Relaxed point defects in MgHgZn2Se4 (I-42m)

Each is one defect in a periodic cell, named by the atoms that it adds and removes. Nearby atoms may have rearranged, and its site needn't be the most stable one. Unless it was free, the lattice is the bulk crystal's, which may come from another functional.

One interstitial Cu atom (CuHg8Mg8Se32Zn16), relaxed in r2SCAN+rVV10 with the lattice free:
65
Lattice="-11.606 -0.0016 -0.0001 -0.0016 -11.606 -0.0001 -11.6074 -11.6074 11.9168" pbc="T T T"
Mg -5.802 -5.815 0.003
Se -7.182 -13.041 1.575
Se -4.423 -10.193 1.574
Se -13.029 -7.195 1.575
Se -7.185 -7.197 1.646
Se -10.18 -4.436 1.574
Se -4.419 -4.432 1.646
Se -12.986 -12.999 1.653
Se -10.226 -10.239 1.654
Zn -2.994 -11.607 2.95
Zn -11.594 -3.007 2.95
Zn -8.611 -11.629 2.951
Zn -5.788 -8.71 2.986
Zn -11.616 -8.624 2.951
Zn -14.512 -5.83 2.986
Zn -8.697 -5.801 2.986
Zn -5.816 -2.919 2.986
Cu -11.606 -11.619 3.421
Se -10.028 -13.196 4.295
Se -4.319 -13.115 4.344
Se -7.286 -10.12 4.344
Se -13.184 -10.041 4.295
Se -10.108 -7.299 4.344
Se -13.102 -4.332 4.344
Se -4.289 -7.327 4.362
Se -7.315 -4.302 4.362
Mg -14.515 -14.528 5.938
Mg -8.696 -8.708 5.938
Mg -8.678 -14.546 6.034
Hg -17.409 -11.619 5.966
Mg -14.534 -8.69 6.034
Hg -11.605 -5.815 5.966
Hg -5.802 -5.814 5.954
Hg -11.605 -11.618 6.086
Se -18.91 -18.923 7.56
Se -13.093 -18.909 7.586
Se -15.908 -15.921 7.56
Se -10.119 -15.934 7.586
Se -18.896 -13.106 7.586
Se -13.13 -13.143 7.578
Se -15.921 -10.132 7.586
Se -10.08 -10.093 7.579
Zn -11.604 -20.317 8.948
Zn -20.307 -17.435 8.937
Zn -14.511 -17.409 8.937
Zn -17.396 -14.524 8.937
Zn -11.608 -14.525 8.948
Zn -20.304 -11.617 8.948
Zn -14.512 -11.621 8.948
Zn -17.421 -8.714 8.937
Se -16.017 -18.814 10.289
Se -10.209 -18.822 10.296
Se -18.802 -16.03 10.289
Se -13.004 -16.02 10.296
Se -16.007 -13.017 10.296
Se -10.207 -13.017 10.295
Se -18.81 -10.221 10.296
Se -13.004 -10.22 10.295
Hg -20.266 -20.279 11.913
Hg -14.514 -20.316 11.879
Mg -11.606 -17.421 11.89
Hg -14.554 -14.567 11.913
Hg -20.304 -14.527 11.879
Mg -17.409 -11.619 11.89
Mg -11.605 -11.618 11.903

One interstitial He atom (HeHg8Mg8Se32Zn16), relaxed in r2SCAN+rVV10 with the lattice free:
65
Lattice="-11.5918 -0.0033 -0.0098 -0.0033 -11.5918 -0.0098 -11.5851 -11.5851 11.8233" pbc="T T T"
Se -12.996 -13.014 1.554
Se -7.2 -13.005 1.556
Se -10.189 -10.206 1.565
Se -4.394 -10.18 1.555
Se -12.988 -7.217 1.556
Se -7.195 -7.212 1.564
Se -10.163 -4.412 1.555
Se -4.39 -4.407 1.573
Zn -8.697 -11.615 2.925
Zn -2.923 -11.583 2.906
Zn -11.598 -8.714 2.925
Zn -5.8 -8.703 2.929
Zn -8.686 -5.818 2.929
Zn -2.899 -5.823 2.925
Zn -11.566 -2.94 2.906
Zn -5.806 -2.916 2.925
Se -10.105 -13.089 4.289
Se -4.33 -13.099 4.272
Se -13.072 -10.122 4.289
Se -7.292 -10.112 4.279
Se -10.095 -7.309 4.279
Se -4.3 -7.309 4.289
Se -13.082 -4.347 4.272
Se -7.292 -4.317 4.289
He -13.053 -13.07 4.486
Mg -14.486 -14.504 5.868
Mg -8.691 -14.491 5.875
Hg -5.789 -11.591 5.889
Mg -14.474 -8.708 5.875
Mg -8.656 -8.673 5.875
Hg -11.574 -5.806 5.889
Hg -5.769 -5.786 5.885
Hg -11.463 -11.48 5.956
Se -18.859 -18.876 7.47
Se -13.081 -18.893 7.475
Se -15.878 -15.895 7.477
Se -10.091 -15.897 7.479
Se -18.876 -13.098 7.475
Se -13.053 -13.07 7.453
Se -15.88 -10.108 7.479
Se -10.019 -10.036 7.55
Zn -14.477 -17.394 8.833
Zn -8.683 -17.387 8.835
Zn -17.377 -14.494 8.833
Zn -11.596 -14.486 8.825
Zn -14.469 -11.613 8.825
Zn -17.37 -8.7 8.835
Zn -11.595 -20.265 8.863
Zn -20.248 -11.612 8.863
Se -15.976 -18.794 10.186
Se -10.173 -18.783 10.207
Se -18.777 -15.993 10.186
Se -12.985 -15.988 10.19
Se -15.971 -13.003 10.19
Se -10.185 -13 10.195
Se -18.766 -10.19 10.207
Se -12.983 -10.202 10.195
Hg -20.28 -20.297 11.794
Hg -14.468 -20.281 11.775
Mg -17.374 -17.392 11.791
Mg -11.583 -17.382 11.798
Hg -20.264 -14.485 11.775
Hg -14.478 -14.495 11.795
Mg -17.365 -11.601 11.798
Mg -11.581 -11.599 11.804

One interstitial S atom (Hg8Mg8SSe32Zn16), relaxed in r2SCAN+rVV10 with the lattice free:
65
Lattice="-11.5587 0.0548 -0.0064 0.0551 -11.6437 0.0175 -11.4972 -11.6066 11.946" pbc="T T T"
Mg -5.609 -11.629 0.043
Mg -11.508 -5.789 0.015
Mg -5.781 -5.822 0.025
Mg -0.036 -11.679 0.074
S -3.444 -11.091 1.183
Se -4.895 -9.362 1.175
Se -10.108 -10.239 1.623
Se -12.909 -7.202 1.649
Se -7.248 -7.171 1.636
Se -10.07 -4.388 1.577
Se -4.357 -4.43 1.622
Se -7.057 -13.009 1.658
Se -12.825 -1.583 1.652
Zn -8.618 -11.648 2.99
Zn -11.517 -8.771 2.987
Zn -8.698 -5.784 3.011
Zn -2.894 -5.846 2.996
Zn -11.447 -3.02 3.027
Zn -5.765 -2.937 2.987
Zn -14.233 -11.847 3.147
Zn -5.915 -8.583 3.207
Se -9.988 -13.151 4.385
Se -4.25 -13.208 4.445
Se -12.996 -10.152 4.396
Se -7.25 -10.178 4.436
Se -10.063 -7.323 4.36
Se -4.261 -7.304 4.444
Se -13.009 -4.347 4.376
Se -7.258 -4.33 4.37
Hg -5.742 -17.457 6.04
Mg -8.607 -14.571 5.99
Mg -14.338 -14.539 5.978
Hg -11.491 -11.659 5.993
Hg -17.29 -11.622 6.039
Mg -14.412 -8.725 5.981
Mg -8.661 -8.72 5.977
Hg -11.528 -5.835 6.004
Se -12.962 -18.969 7.615
Se -18.776 -18.922 7.618
Se -9.992 -15.969 7.622
Se -15.774 -15.896 7.563
Se -18.797 -13.124 7.61
Se -12.969 -13.142 7.618
Se -10.01 -10.15 7.583
Se -15.797 -10.115 7.612
Zn -14.356 -17.378 8.884
Zn -17.293 -14.551 8.944
Zn -17.342 -8.724 8.942
Zn -11.486 -8.735 8.927
Zn -20.169 -17.418 8.998
Zn -11.483 -14.561 8.993
Zn -8.646 -11.663 8.962
Zn -14.408 -11.647 8.961
Se -15.918 -18.723 10.203
Se -12.875 -16.07 10.343
Se -15.894 -13.08 10.287
Se -18.686 -10.26 10.306
Se -12.886 -10.217 10.288
Se -10.072 -18.902 10.367
Se -18.679 -16.008 10.355
Se -10.138 -13.025 10.366
Hg -14.107 -19.971 11.606
Hg -20.087 -20.385 11.918
Hg -14.386 -14.517 11.919
Hg -20.106 -14.395 11.927

One interstitial Co atom (CoHg8Mg8Se32Zn16, net moment 1.5 μB), relaxed in r2SCAN+rVV10 with the lattice free:
65
Lattice="-11.5917 0.0013 0.0112 0.0013 -11.6086 -0.0063 -11.6019 -11.6009 11.9296" pbc="T T T"
Hg -8.693 -8.699 0.015
Mg -0.032 -5.799 0.007
Hg -8.691 -2.922 0.009
Mg -5.801 -0.022 0.022
Se -7.216 -13.029 1.622
Se -10.196 -10.217 1.601
Se -4.412 -10.199 1.616
Se -13.006 -7.233 1.624
Se -7.184 -7.195 1.601
Se -10.195 -4.411 1.623
Se -12.882 -12.854 1.77
Se -4.483 -4.496 1.785
Co -2.554 -3.147 2.265
Zn -11.533 -14.542 3.037
Zn -5.886 -14.527 3.037
Zn -8.715 -11.619 2.976
Zn -14.507 -11.511 3.048
Zn -11.601 -8.734 2.97
Zn -5.823 -8.71 2.98
Zn -8.683 -5.809 2.969
Zn -14.498 -5.918 3.051
Se -4.287 -13.129 4.32
Se -7.303 -10.133 4.341
Se -10.076 -7.338 4.316
Se -10.087 -13.106 4.386
Se -13.08 -10.067 4.41
Se -4.336 -7.362 4.4
Se -13.106 -4.341 4.389
Se -7.347 -4.33 4.404
Mg -14.507 -14.521 5.985
Mg -8.708 -14.511 5.993
Hg -11.592 -11.61 5.977
Hg -5.8 -11.615 5.955
Mg -14.505 -8.715 6.016
Mg -8.692 -8.731 5.968
Hg -11.486 -5.92 6.009
Hg -5.821 -5.831 5.974
Se -18.909 -18.923 7.599
Se -13.087 -18.919 7.581
Se -15.921 -15.926 7.575
Se -10.097 -15.928 7.58
Se -18.9 -13.093 7.58
Se -13.1 -13.105 7.573
Se -15.923 -10.112 7.591
Se -10.105 -10.109 7.591
Zn -14.506 -17.424 8.918
Zn -17.431 -14.528 8.92
Zn -11.602 -14.52 8.916
Zn -14.496 -11.595 8.921
Zn -11.594 -20.317 8.96
Zn -20.299 -17.427 8.977
Zn -20.29 -11.599 8.964
Zn -17.417 -8.716 8.971
Se -12.981 -16.044 10.244
Se -16.055 -12.971 10.242
Se -15.982 -18.827 10.303
Se -10.214 -18.812 10.334
Se -18.796 -16.015 10.327
Se -10.188 -13.042 10.292
Se -18.807 -10.207 10.349
Se -13.01 -10.213 10.314
Hg -14.519 -14.454 11.724
Hg -14.505 -20.332 11.923
Mg -17.358 -17.41 11.912
Mg -11.569 -11.617 11.877

One interstitial Na atom (Hg8Mg8NaSe32Zn16), relaxed in r2SCAN+rVV10 with the lattice free:
65
Lattice="-11.6239 -0.0061 -0.0053 -0.0061 -11.6239 -0.0053 -11.6247 -11.6246 11.8952" pbc="T T T"
Hg -8.733 -8.727 -0.007
Mg -5.828 -5.823 0
Se -4.479 -10.15 1.519
Se -10.155 -4.474 1.519
Se -13.062 -13.057 1.582
Se -7.223 -13.038 1.598
Se -10.237 -10.232 1.588
Se -13.043 -7.218 1.598
Se -7.234 -7.229 1.602
Se -4.419 -4.414 1.603
Zn -3.042 -11.515 2.83
Zn -11.52 -3.037 2.83
Zn -8.737 -11.636 2.947
Zn -11.641 -8.732 2.947
Zn -5.846 -8.706 2.981
Zn -8.711 -5.841 2.981
Zn -2.923 -5.812 2.966
Zn -5.817 -2.917 2.966
Se -10.137 -13.158 4.291
Se -4.304 -13.132 4.329
Se -13.163 -10.132 4.291
Se -7.329 -10.144 4.321
Se -10.149 -7.324 4.321
Se -4.313 -7.324 4.326
Se -13.137 -4.299 4.329
Se -7.329 -4.308 4.326
Na -12.988 -12.983 4.509
Hg -11.629 -17.442 5.948
Mg -8.74 -14.535 5.932
Mg -14.54 -8.735 5.932
Mg -8.683 -8.678 5.915
Hg -5.867 -5.862 5.909
Mg -14.712 -14.707 6.042
Hg -5.823 -11.617 5.954
Hg -11.361 -11.356 6.123
Se -13.145 -18.951 7.544
Se -10.135 -15.937 7.547
Se -13.157 -13.152 7.452
Se -18.956 -13.139 7.544
Se -15.943 -10.13 7.547
Se -18.951 -18.946 7.566
Se -16.048 -16.042 7.629
Se -9.952 -9.947 7.738
Zn -14.542 -17.481 8.938
Zn -8.738 -17.433 8.918
Zn -17.486 -14.536 8.938
Zn -11.67 -14.529 8.86
Zn -14.534 -11.664 8.86
Zn -17.438 -8.733 8.918
Zn -11.665 -20.291 8.974
Zn -20.297 -11.659 8.974
Se -16.052 -18.862 10.292
Se -10.227 -18.822 10.308
Se -18.867 -16.047 10.292
Se -13.048 -16.03 10.254
Se -16.035 -13.043 10.254
Se -10.26 -13.035 10.254
Se -13.04 -10.255 10.254
Se -18.827 -10.222 10.308
Hg -14.483 -20.325 11.842
Hg -20.33 -14.478 11.842
Mg -11.666 -17.436 11.872
Hg -14.57 -14.565 11.86
Mg -17.441 -11.661 11.872
Mg -11.637 -11.631 11.889
